Relaxed structures from a DFT study of B on Al's site next to Ge on Al's site in AlN (P63mc)

They can include metastable forms and reference structures, such as a clean host or a free molecule. Learned potentials proposed many of the starting structures, and made any amorphous part.

A periodic cell (Al78BGeN80, charge +1), relaxed in HSE06:
160
Lattice="-12.419 0 0 6.2095 -5.3776 9.9362 -1.5524 13.4439 0" pbc="T T T"
Al -12.404 1.733 0.01
Al -9.322 1.739 0.007
Al -6.208 1.797 0.004
Al -3.108 1.794 0.005
Al -10.867 4.468 0.002
Al -4.655 4.487 0
Al -1.543 4.463 0.001
Al -12.419 7.162 0.004
Al -3.093 7.176 0
Al -10.909 9.903 0.012
Al -7.773 9.867 0.002
Al -4.654 9.861 0.005
Al -1.519 9.872 0.021
B -12.373 12.576 0.041
Al -9.361 12.569 0.007
Al -6.217 12.551 0
Al -3.083 12.571 0.019
N -10.869 -0.898 1.669
N -7.764 -0.892 1.895
N -4.656 -0.898 1.897
N -1.548 -0.895 1.895
N -9.313 1.786 1.896
N -6.207 1.795 1.902
N -3.104 1.792 1.9
N -0.002 1.784 1.896
N -10.866 4.479 1.901
N -7.765 4.477 1.897
N -4.655 4.483 1.898
N -1.55 4.478 1.899
N -9.32 7.176 1.897
N -6.21 7.171 1.898
N -3.099 7.176 1.896
N -0.001 7.169 1.901
N -10.873 9.861 1.899
N -7.764 9.861 1.897
N -4.655 9.859 1.897
N -1.549 9.864 1.897
Al -10.867 0.874 2.427
Al -10.885 11.664 2.426
Al -1.532 11.666 2.436
Al -7.758 0.898 2.485
Al -4.656 0.896 2.486
Al -1.556 0.899 2.49
Al -9.316 3.579 2.48
Al -6.207 3.588 2.484
Al -3.105 3.586 2.488
Al 0.001 3.579 2.482
Al -10.868 6.272 2.483
Al -7.767 6.274 2.464
Al -4.652 6.276 2.476
Al -1.553 6.271 2.487
Al -9.317 8.969 2.481
Al -6.211 8.968 2.477
Al -3.105 8.966 2.489
Al 0 8.959 2.488
Al -4.656 11.65 2.486
Al -7.765 11.652 2.483
N -9.33 -1.782 4.34
N 0.016 -1.78 4.343
N 1.553 0.879 4.341
N -6.211 -1.797 4.384
N -3.103 -1.796 4.385
N -7.759 0.897 4.381
N -4.657 0.897 4.385
N -1.556 0.897 4.383
N -9.311 3.585 4.387
N -6.21 3.593 4.393
N -3.11 3.589 4.39
N 0.001 3.582 4.382
N -7.765 6.275 4.37
N -4.655 6.278 4.378
N -1.555 6.276 4.39
N 1.555 6.276 4.391
N -9.313 8.964 4.39
N -6.209 8.964 4.377
N -3.105 8.966 4.389
N -0.001 8.962 4.381
Al -7.763 4.488 4.942
Al -9.309 7.17 4.942
Al -6.21 7.171 4.917
Al 1.548 9.869 4.949
Al -7.768 -0.899 4.953
Al -4.657 -0.896 4.968
Al -1.547 -0.898 4.958
Al 1.554 -0.895 4.969
Al -9.318 1.784 4.951
Al -6.209 1.792 4.966
Al -3.107 1.795 4.972
Al 0.004 1.784 4.954
Al -4.655 4.492 4.977
Al -1.552 4.48 4.969
Al 1.55 4.478 4.965
Al -3.108 7.172 4.975
Al -0.003 7.172 4.969
Al -7.755 9.858 4.974
Al -4.661 9.856 4.974
Al -1.55 9.869 4.955
N -6.228 7.16 6.833
N -6.192 -3.604 6.886
N -3.121 -3.606 6.883
N 0 -3.58 6.856
N 3.11 -3.588 6.854
N -7.76 -0.906 6.858
N -4.658 -0.899 6.867
N -1.554 -0.903 6.862
N 1.556 -0.895 6.863
N -6.214 1.801 6.866
N -3.109 1.801 6.873
N 0.004 1.789 6.858
N 3.11 1.8 6.858
N -7.757 4.525 6.886
N -4.664 4.508 6.888
N -1.553 4.485 6.868
N 1.554 4.483 6.867
N -9.276 7.153 6.887
N -3.127 7.168 6.885
N 0.006 7.171 6.872
Al -7.761 0.889 7.448
Al -1.555 0.895 7.448
Al -0.005 3.581 7.449
Al -0.001 8.969 7.45
Al -6.205 -1.799 7.454
Al -3.109 -1.801 7.453
Al 0 -1.789 7.455
Al 3.106 -1.793 7.453
Al -4.657 0.894 7.453
Al 1.554 0.899 7.453
Al -6.189 3.576 7.465
Al -3.107 3.595 7.457
Al 3.089 3.581 7.459
Ge -7.723 6.298 7.504
Al -4.676 6.292 7.499
Al -1.56 6.276 7.456
Al 1.54 6.261 7.464
Al -6.206 8.938 7.498
Al -3.1 8.969 7.456
Al 3.105 8.987 7.46
N -1.546 -4.477 9.348
N 1.553 -4.48 9.347
N 4.654 -4.485 9.345
N 3.106 -1.795 9.348
N 1.558 0.908 9.35
N 4.662 0.886 9.346
N -0.003 3.593 9.349
N 3.129 3.615 9.349
N -4.653 -4.702 9.419
N -6.194 -1.838 9.353
N -3.121 -1.834 9.352
N 0 -1.787 9.35
N -4.66 0.889 9.351
N -1.564 0.898 9.351
N -6.213 3.584 9.35
N -3.136 3.623 9.355
N -1.586 6.284 9.353
N 1.579 6.28 9.353
N -7.604 6.367 9.398
N -4.844 6.389 9.42
Al -1.565 -0.908 9.933
Al -3.118 1.808 9.933
Al -0.004 1.794 9.934

A periodic cell (Al78BGeN80, charge -1), relaxed in HSE06:
160
Lattice="-12.419 0 0 6.2095 -5.3776 9.9362 -1.5524 13.4439 0" pbc="T T T"
Al -12.463 1.792 0.043
Al -6.238 1.781 0.006
Al -3.136 1.811 0.002
Al -10.876 4.471 0.006
Al -12.413 7.196 0.003
Al -9.308 7.158 0
Al -6.21 12.548 0.012
Al -3.12 12.584 0.041
B -13 12.888 0.043
N -11.488 -0.528 1.424
N -7.738 -0.918 1.919
N -4.685 -0.896 1.91
N -1.671 -0.891 1.928
N -9.348 1.767 1.883
N -6.237 1.786 1.905
N -3.141 1.812 1.9
N -0.074 1.903 1.93
N -10.873 4.496 1.903
N -7.776 4.462 1.889
N -4.67 4.488 1.888
N -1.578 4.525 1.894
N -9.303 7.155 1.898
N -6.213 7.161 1.888
N -3.106 7.201 1.888
N 0.003 7.193 1.902
N -10.82 9.824 1.913
N -7.749 9.848 1.9
N -4.664 9.859 1.894
N -1.537 9.9 1.88
Al -10.943 0.918 2.427
Al -1.589 11.709 2.427
Al -7.79 0.877 2.489
Al -4.679 0.895 2.488
Al -1.584 0.912 2.481
Al -9.332 3.568 2.472
Al -6.218 3.58 2.478
Al -3.115 3.6 2.479
Al -0.029 3.647 2.501
Al -10.864 6.287 2.484
Al -7.76 6.255 2.475
Al -4.651 6.282 2.467
Al -1.558 6.306 2.479
Al -9.287 8.946 2.493
Al -6.204 8.952 2.478
Al -3.094 8.995 2.469
Al 0.012 8.993 2.485
Al -7.763 11.633 2.501
Al -4.708 11.643 2.507
Ge -10.984 11.702 2.539
N 0.018 -1.773 4.345
N 1.544 0.876 4.344
N -6.185 -1.801 4.399
N -3.108 -1.802 4.403
N -7.763 0.886 4.391
N -4.662 0.896 4.389
N -1.563 0.9 4.384
N -9.317 3.576 4.376
N -6.21 3.585 4.375
N -3.103 3.591 4.376
N -0.004 3.602 4.397
N -7.756 6.26 4.37
N -4.643 6.274 4.355
N -1.549 6.284 4.375
N 1.555 6.277 4.383
N -9.293 8.94 4.389
N -6.203 8.956 4.375
N -3.095 8.977 4.369
N 0.012 8.971 4.386
N -9.223 -1.845 4.557
Al -0.003 1.792 4.949
Al -6.195 7.157 4.947
Al -7.712 -0.9 5.02
Al -4.648 -0.896 4.984
Al -1.546 -0.896 4.954
Al 1.587 -0.915 4.952
Al -9.323 1.78 4.956
Al -6.212 1.796 4.97
Al -3.11 1.8 4.97
Al -7.761 4.475 4.968
Al -4.655 4.488 4.964
Al -1.559 4.493 4.976
Al 1.554 4.485 4.97
Al -9.302 7.157 4.968
Al -3.102 7.179 4.962
Al 0 7.175 4.97
Al -7.754 9.85 4.976
Al -4.655 9.85 4.975
Al 1.583 9.816 5.017
Al -1.542 9.874 4.955
N -4.651 4.477 6.845
N -6.188 7.156 6.818
N -3.096 7.175 6.845
N -6.214 -3.59 6.868
N -3.117 -3.602 6.876
N -0.003 -3.582 6.859
N 3.103 -3.61 6.907
N -7.736 -0.88 6.91
N -4.653 -0.896 6.879
N -1.555 -0.907 6.861
N 1.552 -0.892 6.863
N -6.206 1.803 6.869
N -3.104 1.792 6.866
N 0.001 1.791 6.855
N 3.104 1.8 6.862
N -7.755 4.496 6.87
N -1.553 4.483 6.869
N 1.557 4.486 6.867
N -9.308 7.17 6.86
N 0.001 7.168 6.866
Al 0.002 -1.794 7.45
Al 3.112 -1.794 7.435
Al -1.553 0.89 7.443
Al 1.554 0.899 7.448
Al 0.001 3.587 7.447
Al -7.73 6.306 7.435
Al -6.224 8.917 7.436
Al -6.199 -1.802 7.473
Al -3.108 -1.81 7.454
Al -7.756 0.913 7.463
Al -4.657 0.899 7.458
Al -6.194 3.602 7.455
Al -3.109 3.59 7.462
Al 3.115 3.601 7.452
Al -4.649 6.272 7.504
Al -1.56 6.277 7.464
Al 1.558 6.281 7.455
Al -3.108 8.949 7.454
Al -0.012 8.956 7.466
Al 3.106 8.955 7.476
N -4.762 -4.598 9.317
N -0.006 -1.799 9.348
N 3.096 -1.777 9.343
N -1.552 0.869 9.344
N 1.563 0.914 9.347
N 0.012 3.582 9.345
N 3.143 3.643 9.35
N -4.552 6.211 9.318
N 1.561 6.287 9.35
N -7.705 6.427 9.318
N -1.568 -4.5 9.352
N 1.529 -4.479 9.362
N 4.62 -4.46 9.368
N -6.217 -1.797 9.362
N -3.134 -1.848 9.355
N -4.66 0.891 9.356
N 4.661 0.921 9.355
N -6.193 3.606 9.351
N -3.083 3.552 9.354
N -1.523 6.272 9.356
Al -3.163 -3.682 9.922
Al -1.573 -0.929 9.929
Al 1.546 -0.887 9.927
Al 4.649 -0.88 9.931
Al -0.004 1.789 9.927
Al 3.118 1.834 9.929
Al -4.628 4.519 9.931
Al -1.55 4.481 9.932
Al 1.561 4.497 9.932
Al 4.719 4.58 9.92
Al -3.131 7.129 9.934

A periodic cell (Al78BGeN80, charge +1), relaxed in DD-r2SCAN (23.6% exact exchange):
160
Lattice="-12.3744 0 0 6.1872 -5.3583 9.9012 -1.5468 13.3956 0" pbc="T T T"
Al -12.361 1.727 0.012
Al -9.287 1.734 0.009
Al -6.185 1.79 0.005
Al -3.097 1.787 0.006
Al -1.538 4.447 0.002
Al -10.828 4.451 0.004
Al -4.638 4.47 0.001
Al -12.375 7.137 0.005
Al -6.191 7.145 -0.001
Al -3.082 7.15 0.002
Al -7.745 9.831 0.003
Al -4.638 9.825 0.007
Al -1.515 9.836 0.021
Al -10.87 9.866 0.014
B -12.322 12.534 0.045
Al -9.325 12.524 0.009
Al -6.194 12.506 0.002
Al -3.073 12.524 0.02
N -10.829 -0.894 1.671
N -7.736 -0.889 1.89
N -4.639 -0.895 1.891
N -1.543 -0.892 1.889
N -9.279 1.779 1.891
N -6.185 1.789 1.896
N -3.093 1.785 1.895
N -0.002 1.778 1.891
N -10.827 4.462 1.896
N -7.737 4.461 1.892
N -4.639 4.467 1.893
N -1.545 4.462 1.894
N -6.187 7.146 1.893
N -3.089 7.15 1.891
N -0.001 7.143 1.895
N -9.286 7.15 1.892
N -10.834 9.826 1.894
N -7.737 9.825 1.892
N -4.638 9.824 1.892
N -1.544 9.829 1.891
Al -10.828 0.873 2.422
Al -10.844 11.622 2.421
Al -1.527 11.623 2.428
Al -7.73 0.895 2.479
Al -4.64 0.892 2.479
Al -1.55 0.895 2.483
Al -9.283 3.566 2.473
Al -6.185 3.575 2.477
Al -3.094 3.573 2.48
Al 0 3.566 2.475
Al -10.829 6.25 2.476
Al -1.548 6.249 2.48
Al -7.739 6.251 2.457
Al -4.636 6.253 2.469
Al -9.283 8.937 2.474
Al -6.189 8.935 2.47
Al -3.093 8.934 2.481
Al 0 8.927 2.48
Al -7.737 11.61 2.476
Al -4.64 11.608 2.479
N -9.296 -1.776 4.327
N 0.016 -1.774 4.329
N 1.548 0.876 4.328
N -6.188 -1.791 4.37
N -3.092 -1.79 4.371
N -7.732 0.893 4.367
N -4.641 0.893 4.371
N -1.55 0.893 4.369
N -9.278 3.572 4.373
N -6.188 3.579 4.379
N -3.098 3.576 4.375
N 0.001 3.569 4.368
N -7.737 6.252 4.356
N -4.639 6.255 4.365
N -1.55 6.253 4.376
N 1.549 6.254 4.376
N -9.279 8.931 4.376
N -6.187 8.931 4.364
N -3.094 8.933 4.374
N -0.001 8.929 4.367
Al -7.74 -0.896 4.938
Al -1.541 -0.895 4.942
Al -9.284 1.778 4.936
Al -6.187 1.786 4.95
Al 0.004 1.778 4.939
Al -7.735 4.472 4.926
Al 1.544 4.462 4.949
Al -9.276 7.144 4.926
Al -6.189 7.145 4.902
Al -1.544 9.833 4.939
Al 1.542 9.833 4.934
Al -4.641 -0.893 4.953
Al 1.548 -0.892 4.952
Al -3.095 1.788 4.956
Al -4.639 4.475 4.96
Al -1.547 4.463 4.953
Al -3.097 7.146 4.959
Al -0.003 7.146 4.953
Al -7.727 9.822 4.958
Al -4.644 9.821 4.958
N 0 -3.567 6.834
N 3.099 -3.576 6.831
N -7.732 -0.902 6.836
N -4.641 -0.896 6.844
N -1.549 -0.9 6.839
N 1.55 -0.892 6.839
N -6.192 1.794 6.843
N -3.098 1.794 6.85
N 0.003 1.782 6.835
N 3.098 1.794 6.836
N -1.548 4.468 6.846
N 1.549 4.466 6.844
N -6.208 7.132 6.813
N 0.006 7.145 6.849
N -6.17 -3.591 6.862
N -3.11 -3.594 6.86
N -7.73 4.509 6.863
N -4.648 4.491 6.865
N -9.243 7.126 6.863
N -3.116 7.143 6.862
Al -6.182 -1.793 7.429
Al -3.098 -1.795 7.428
Al 0 -1.783 7.43
Al 3.095 -1.786 7.428
Al -7.734 0.886 7.423
Al -4.641 0.89 7.428
Al -1.549 0.891 7.423
Al 1.548 0.895 7.428
Al -6.167 3.563 7.44
Al -3.097 3.582 7.433
Al -0.006 3.568 7.425
Al 3.078 3.568 7.435
Al 1.534 6.239 7.439
Al -1.555 6.253 7.431
Al -3.089 8.936 7.431
Al -0.002 8.937 7.425
Al 3.094 8.954 7.436
Ge -7.697 6.273 7.478
Al -4.66 6.268 7.472
Al -6.184 8.906 7.472
N -1.541 -4.461 9.317
N 1.547 -4.464 9.315
N 4.637 -4.469 9.314
N -6.172 -1.831 9.322
N -3.109 -1.826 9.32
N 0 -1.781 9.318
N 3.095 -1.789 9.316
N -4.644 0.885 9.319
N -1.558 0.895 9.319
N 1.552 0.904 9.318
N 4.645 0.882 9.315
N -6.191 3.571 9.319
N -3.125 3.609 9.324
N -0.004 3.58 9.318
N 3.116 3.6 9.318
N -1.58 6.261 9.321
N 1.572 6.257 9.321
N -4.635 -4.679 9.386
N -7.586 6.338 9.36
N -4.821 6.364 9.387
Al -1.558 -0.904 9.899
Al -3.107 1.801 9.899

A periodic cell (Al78BGeN80, charge -1), relaxed in DD-r2SCAN (23.6% exact exchange):
160
Lattice="-12.3744 0 0 6.1872 -5.3583 9.9012 -1.5468 13.3956 0" pbc="T T T"
Al -12.419 1.785 0.044
Al -6.215 1.772 0.008
Al -3.124 1.802 0.004
Al -10.836 4.453 0.007
Al -9.275 7.13 0.002
Al -12.368 7.168 0.005
Al -9.308 12.459 0.001
Al -6.189 12.5 0.014
Al -3.111 12.536 0.043
B -12.954 12.84 0.044
N -11.452 -0.525 1.419
N -7.712 -0.921 1.917
N -4.668 -0.896 1.905
N -1.666 -0.89 1.923
N -9.314 1.758 1.878
N -6.215 1.776 1.9
N -3.13 1.803 1.895
N -0.074 1.895 1.925
N -7.747 4.444 1.884
N -10.834 4.477 1.898
N -4.653 4.469 1.883
N -1.571 4.507 1.889
N -9.269 7.128 1.893
N -6.19 7.132 1.883
N -3.094 7.173 1.882
N 0.004 7.165 1.897
N -10.78 9.789 1.911
N -7.72 9.81 1.896
N -4.647 9.821 1.889
N -1.531 9.863 1.875
Al -10.904 0.911 2.419
Al -1.581 11.666 2.419
Al -7.762 0.87 2.482
Al -4.662 0.889 2.481
Al -1.578 0.907 2.474
Al -9.298 3.552 2.465
Al -6.196 3.564 2.471
Al -3.103 3.585 2.473
Al -0.029 3.631 2.494
Al -7.732 6.23 2.468
Al -10.824 6.262 2.478
Al -4.634 6.256 2.46
Al -1.552 6.282 2.472
Al -9.252 8.911 2.487
Al -6.181 8.917 2.472
Al -3.082 8.96 2.462
Al 0.012 8.959 2.479
Al -7.735 11.588 2.495
Al -4.69 11.599 2.5
Ge -10.937 11.653 2.542
N 0.019 -1.769 4.332
N 1.539 0.871 4.331
N -4.626 6.249 4.341
N -6.161 -1.797 4.386
N -3.096 -1.798 4.389
N -7.735 0.88 4.378
N -4.644 0.89 4.376
N -1.557 0.895 4.371
N -9.283 3.56 4.362
N -6.187 3.569 4.361
N -3.092 3.575 4.362
N -0.003 3.587 4.384
N -7.727 6.234 4.356
N -1.543 6.259 4.361
N 1.55 6.251 4.369
N -9.258 8.905 4.376
N -6.179 8.921 4.361
N -3.083 8.942 4.355
N 0.013 8.936 4.373
N -9.184 -1.844 4.542
Al -1.54 -0.895 4.938
Al 1.584 -0.916 4.933
Al -9.29 1.77 4.94
Al -0.003 1.782 4.934
Al -4.638 4.469 4.948
Al -6.172 7.129 4.931
Al -3.09 7.151 4.947
Al -1.536 9.837 4.939
Al -7.682 -0.899 5.004
Al -4.63 -0.896 4.968
Al -6.189 1.787 4.955
Al -3.098 1.791 4.954
Al -7.732 4.456 4.951
Al -1.553 4.475 4.96
Al 1.549 4.466 4.955
Al -9.268 7.128 4.953
Al 0.001 7.146 4.954
Al -7.725 9.812 4.96
Al -4.638 9.812 4.959
Al 1.579 9.776 5.002
N -6.191 -3.58 6.845
N -0.003 -3.572 6.836
N -1.548 -0.906 6.838
N 1.548 -0.893 6.839
N -6.184 1.794 6.846
N -3.093 1.783 6.844
N 0.002 1.782 6.833
N 3.094 1.791 6.839
N -7.726 4.477 6.847
N -4.634 4.458 6.822
N -1.547 4.465 6.847
N 1.552 4.467 6.844
N -9.275 7.142 6.837
N -6.166 7.128 6.796
N -3.084 7.146 6.822
N 0.001 7.14 6.844
N -3.104 -3.592 6.852
N 3.092 -3.599 6.884
N -7.708 -0.88 6.887
N -4.636 -0.896 6.857
Al -6.176 -1.798 7.448
Al -3.096 -1.806 7.43
Al 0.003 -1.79 7.425
Al 3.102 -1.79 7.412
Al -7.727 0.907 7.439
Al -4.639 0.893 7.434
Al -1.547 0.884 7.419
Al 1.549 0.893 7.423
Al -6.171 3.586 7.431
Al -3.097 3.575 7.438
Al 0.002 3.572 7.422
Al 3.104 3.586 7.428
Al -7.702 6.28 7.409
Al -1.554 6.252 7.44
Al 1.553 6.256 7.431
Al -6.201 8.883 7.41
Al -3.096 8.914 7.43
Al -0.011 8.921 7.442
Al -4.633 6.247 7.478
Al 3.095 8.92 7.452
N -4.745 -4.579 9.284
N -1.562 -4.487 9.321
N 1.524 -4.466 9.33
N 4.604 -4.447 9.337
N -6.194 -1.792 9.331
N -3.122 -1.843 9.323
N -0.005 -1.795 9.317
N 3.086 -1.773 9.313
N -4.643 0.885 9.324
N -1.546 0.864 9.313
N 1.558 0.908 9.315
N 4.645 0.915 9.324
N -3.072 3.538 9.323
N -6.17 3.591 9.32
N 0.013 3.567 9.314
N 3.131 3.626 9.318
N -4.533 6.185 9.285
N -1.519 6.247 9.325
N 1.555 6.262 9.318
N -7.682 6.398 9.284
Al -3.151 -3.671 9.889
Al -1.566 -0.928 9.895
Al 1.541 -0.886 9.894
Al 4.633 -0.878 9.898
Al -0.003 1.78 9.894
Al 3.107 1.824 9.896
Al -4.612 4.502 9.9
Al -1.544 4.462 9.899
Al 1.555 4.479 9.899
Al 4.702 4.56 9.887

A periodic cell (Al78BGeN80, charge +1), relaxed in r2SCAN:
160
Lattice="-12.4284 0 0 6.2142 -5.3816 9.9578 -1.5535 13.4541 0" pbc="T T T"
Al -12.415 1.735 0.014
Al -9.327 1.743 0.011
Al -6.212 1.799 0.006
Al -3.111 1.796 0.007
Al -10.875 4.471 0.005
Al -4.658 4.489 0.002
Al -1.544 4.467 0.003
Al -12.428 7.167 0.006
Al -6.218 7.177 0
Al -3.096 7.18 0.003
Al -10.917 9.909 0.016
Al -7.779 9.874 0.004
Al -4.659 9.868 0.008
Al -1.523 9.877 0.022
B -12.372 12.591 0.048
Al -9.364 12.579 0.011
Al -6.222 12.56 0.003
Al -3.088 12.579 0.021
N -10.875 -0.897 1.68
N -7.769 -0.893 1.901
N -4.66 -0.899 1.901
N -1.55 -0.896 1.9
N -9.319 1.788 1.901
N -6.211 1.796 1.906
N -3.107 1.793 1.905
N -0.003 1.786 1.901
N -10.875 4.482 1.906
N -7.771 4.481 1.901
N -4.659 4.487 1.902
N -1.552 4.481 1.904
N -9.327 7.181 1.902
N -6.214 7.177 1.902
N -3.102 7.181 1.901
N -0.001 7.174 1.905
N -10.881 9.868 1.904
N -7.77 9.868 1.902
N -4.658 9.867 1.902
N -1.55 9.871 1.901
Al -10.875 0.878 2.437
Al -10.891 11.672 2.437
Al -1.534 11.673 2.443
Al -7.763 0.899 2.494
Al -4.66 0.896 2.494
Al -1.557 0.899 2.498
Al -9.323 3.582 2.488
Al -6.212 3.591 2.491
Al -3.108 3.589 2.496
Al 0 3.582 2.49
Al -10.877 6.277 2.49
Al -7.772 6.278 2.472
Al -4.656 6.281 2.484
Al -1.554 6.276 2.495
Al -9.323 8.975 2.489
Al -6.216 8.974 2.485
Al -3.107 8.972 2.496
Al 0 8.966 2.496
Al -7.77 11.661 2.491
Al -4.66 11.658 2.494
N -9.336 -1.784 4.351
N -6.215 -1.798 4.394
N -3.106 -1.798 4.395
N 0.016 -1.782 4.352
N -7.765 0.897 4.391
N -4.661 0.897 4.395
N -1.557 0.897 4.393
N 1.555 0.88 4.352
N -9.319 3.588 4.396
N -6.214 3.595 4.402
N -3.112 3.592 4.399
N 0.001 3.585 4.392
N -7.771 6.279 4.38
N -4.66 6.283 4.388
N -1.557 6.28 4.399
N 1.556 6.281 4.4
N -9.32 8.97 4.399
N -6.214 8.97 4.388
N -3.108 8.972 4.398
N -0.001 8.968 4.391
Al -6.216 7.176 4.931
Al -7.773 -0.9 4.967
Al -4.661 -0.897 4.982
Al -1.548 -0.899 4.971
Al 1.555 -0.896 4.98
Al -9.325 1.786 4.965
Al -6.213 1.794 4.979
Al -3.109 1.796 4.985
Al 0.004 1.786 4.968
Al -7.769 4.491 4.954
Al -4.659 4.495 4.99
Al -1.554 4.483 4.983
Al 1.551 4.482 4.978
Al -9.317 7.175 4.954
Al -3.11 7.177 4.988
Al -0.003 7.177 4.982
Al -7.761 9.865 4.987
Al -4.664 9.864 4.987
Al -1.551 9.876 4.968
Al 1.549 9.876 4.963
N -6.197 -3.606 6.901
N -3.123 -3.609 6.898
N 0 -3.583 6.872
N 3.112 -3.591 6.869
N -7.766 -0.906 6.874
N -4.661 -0.899 6.883
N -1.556 -0.904 6.877
N 1.557 -0.896 6.877
N -6.218 1.802 6.881
N -3.111 1.801 6.888
N 0.003 1.79 6.873
N 3.112 1.801 6.874
N -7.764 4.523 6.898
N -4.668 4.51 6.904
N -1.555 4.488 6.884
N 1.555 4.485 6.882
N -9.288 7.16 6.899
N -6.232 7.165 6.85
N -3.129 7.174 6.9
N 0.005 7.176 6.887
Al -6.209 -1.8 7.473
Al -3.111 -1.803 7.471
Al 0 -1.791 7.473
Al 3.108 -1.794 7.471
Al -7.767 0.89 7.467
Al -4.661 0.894 7.472
Al -1.556 0.895 7.467
Al 1.555 0.898 7.471
Al -6.193 3.578 7.484
Al -3.11 3.597 7.476
Al -0.006 3.584 7.468
Al 3.09 3.583 7.478
Ge -7.732 6.3 7.522
Al -4.679 6.295 7.517
Al -1.562 6.28 7.474
Al 1.539 6.265 7.483
Al -6.211 8.946 7.516
Al -3.102 8.975 7.474
Al -0.002 8.975 7.468
Al 3.108 8.994 7.48
N -4.654 -4.699 9.44
N -1.547 -4.48 9.369
N 1.554 -4.483 9.368
N 4.657 -4.488 9.367
N -6.199 -1.839 9.374
N -3.122 -1.834 9.372
N 0 -1.789 9.37
N 3.108 -1.796 9.369
N -4.664 0.889 9.372
N -1.565 0.899 9.371
N 1.559 0.908 9.37
N 4.665 0.886 9.367
N -6.218 3.587 9.371
N -3.138 3.625 9.376
N -0.004 3.595 9.37
N 3.129 3.615 9.37
N -1.586 6.288 9.373
N 1.577 6.284 9.373
N -7.622 6.365 9.419
N -4.841 6.392 9.44
Al -1.565 -0.908 9.957
Al -3.121 1.809 9.957

A periodic cell (Al78BGeN80, charge -1), relaxed in r2SCAN:
160
Lattice="-12.4284 0 0 6.2142 -5.3816 9.9578 -1.5535 13.4541 0" pbc="T T T"
Al -12.474 1.793 0.042
Al -6.243 1.78 0.009
Al -3.139 1.81 0.004
Al -10.883 4.473 0.008
Al -12.422 7.199 0.006
Al -9.315 7.161 0.003
Al -9.346 12.514 -0.001
Al -6.216 12.555 0.014
Al -3.126 12.592 0.04
B -13.007 12.894 0.052
N -11.483 -0.538 1.438
N -7.735 -0.917 1.92
N -4.686 -0.9 1.915
N -1.67 -0.892 1.931
N -9.354 1.767 1.889
N -6.241 1.786 1.909
N -3.144 1.811 1.904
N -0.074 1.9 1.932
N -10.881 4.496 1.908
N -7.781 4.464 1.894
N -4.673 4.489 1.893
N -1.579 4.525 1.898
N -9.309 7.157 1.903
N -6.217 7.164 1.894
N -3.108 7.203 1.893
N 0.003 7.194 1.907
N -10.828 9.819 1.913
N -7.754 9.853 1.905
N -4.667 9.864 1.899
N -1.538 9.904 1.886
Al -10.951 0.919 2.435
Al -1.592 11.714 2.434
Al -7.794 0.875 2.497
Al -4.682 0.893 2.496
Al -1.586 0.911 2.489
Al -9.338 3.569 2.481
Al -6.223 3.581 2.486
Al -3.117 3.601 2.488
Al -0.029 3.645 2.508
Al -10.872 6.289 2.493
Al -7.765 6.257 2.484
Al -4.654 6.284 2.476
Al -1.559 6.308 2.487
Al -9.293 8.949 2.502
Al -6.208 8.957 2.487
Al -3.096 8.998 2.478
Al 0.012 8.995 2.493
Al -7.767 11.639 2.509
Ge -10.991 11.707 2.542
Al -4.709 11.65 2.514
N -6.19 -1.805 4.409
N -3.11 -1.805 4.412
N 0.019 -1.777 4.355
N -7.769 0.885 4.401
N -4.665 0.894 4.399
N -1.564 0.899 4.394
N 1.546 0.875 4.354
N -9.324 3.577 4.387
N -6.215 3.585 4.385
N -3.105 3.591 4.386
N -0.003 3.601 4.406
N -7.761 6.262 4.381
N -4.647 6.277 4.367
N -1.55 6.286 4.385
N 1.557 6.279 4.393
N -9.3 8.945 4.4
N -6.207 8.96 4.386
N -3.097 8.981 4.38
N 0.012 8.975 4.396
N -9.231 -1.848 4.575
Al -7.719 -0.903 5.033
Al -4.651 -0.9 4.997
Al -1.547 -0.899 4.968
Al 1.588 -0.918 4.967
Al -9.33 1.778 4.969
Al -6.217 1.795 4.984
Al -3.112 1.798 4.983
Al -0.003 1.79 4.963
Al -7.766 4.477 4.981
Al -4.658 4.488 4.978
Al -1.559 4.494 4.988
Al 1.555 4.485 4.984
Al -9.308 7.16 4.982
Al -6.2 7.161 4.963
Al -3.103 7.182 4.976
Al 0.001 7.177 4.983
Al 1.584 9.822 5.03
Al -7.759 9.855 4.99
Al -4.659 9.855 4.988
Al -1.542 9.879 4.968
N -6.193 7.159 6.837
N -6.218 -3.595 6.885
N -3.119 -3.607 6.891
N -0.003 -3.587 6.874
N 3.105 -3.615 6.923
N -7.741 -0.883 6.926
N -4.656 -0.9 6.894
N -1.555 -0.91 6.876
N 1.552 -0.895 6.88
N -6.211 1.802 6.884
N -3.106 1.79 6.881
N 0.002 1.79 6.871
N 3.107 1.799 6.877
N -7.76 4.497 6.886
N -4.654 4.477 6.86
N -1.554 4.484 6.884
N 1.559 4.487 6.882
N -9.314 7.173 6.877
N -3.097 7.178 6.86
N 0.001 7.171 6.881
Al -6.204 -1.805 7.491
Al -3.11 -1.814 7.473
Al 0.002 -1.798 7.469
Al 3.115 -1.798 7.453
Al -7.761 0.911 7.482
Al -4.66 0.897 7.477
Al -1.554 0.888 7.463
Al 1.555 0.898 7.467
Al -6.198 3.602 7.474
Al -3.11 3.59 7.48
Al 0.001 3.587 7.466
Al 3.117 3.602 7.471
Al -7.736 6.308 7.456
Al -4.651 6.274 7.522
Al -1.56 6.279 7.482
Al 1.559 6.283 7.474
Al -6.228 8.922 7.457
Al -3.11 8.953 7.473
Al -0.011 8.96 7.485
Al 3.108 8.96 7.494
N -4.766 -4.6 9.342
N -4.551 6.211 9.337
N -7.714 6.427 9.342
N -1.569 -4.506 9.372
N 1.53 -4.485 9.382
N 4.622 -4.465 9.388
N -3.136 -1.851 9.376
N -6.222 -1.799 9.383
N -0.006 -1.803 9.37
N 3.099 -1.781 9.364
N -4.663 0.889 9.377
N -1.552 0.868 9.365
N 1.564 0.913 9.368
N 4.665 0.919 9.376
N -6.198 3.606 9.371
N -3.084 3.552 9.373
N 0.013 3.582 9.367
N 3.145 3.642 9.371
N -1.524 6.273 9.375
N 1.561 6.289 9.37
Al -3.164 -3.686 9.947
Al 4.722 4.579 9.946
Al -1.573 -0.932 9.953
Al 1.547 -0.89 9.951
Al 4.652 -0.882 9.955
Al -0.003 1.788 9.952
Al 3.12 1.832 9.954
Al -4.631 4.518 9.954
Al -1.551 4.481 9.956
Al 1.562 4.498 9.957
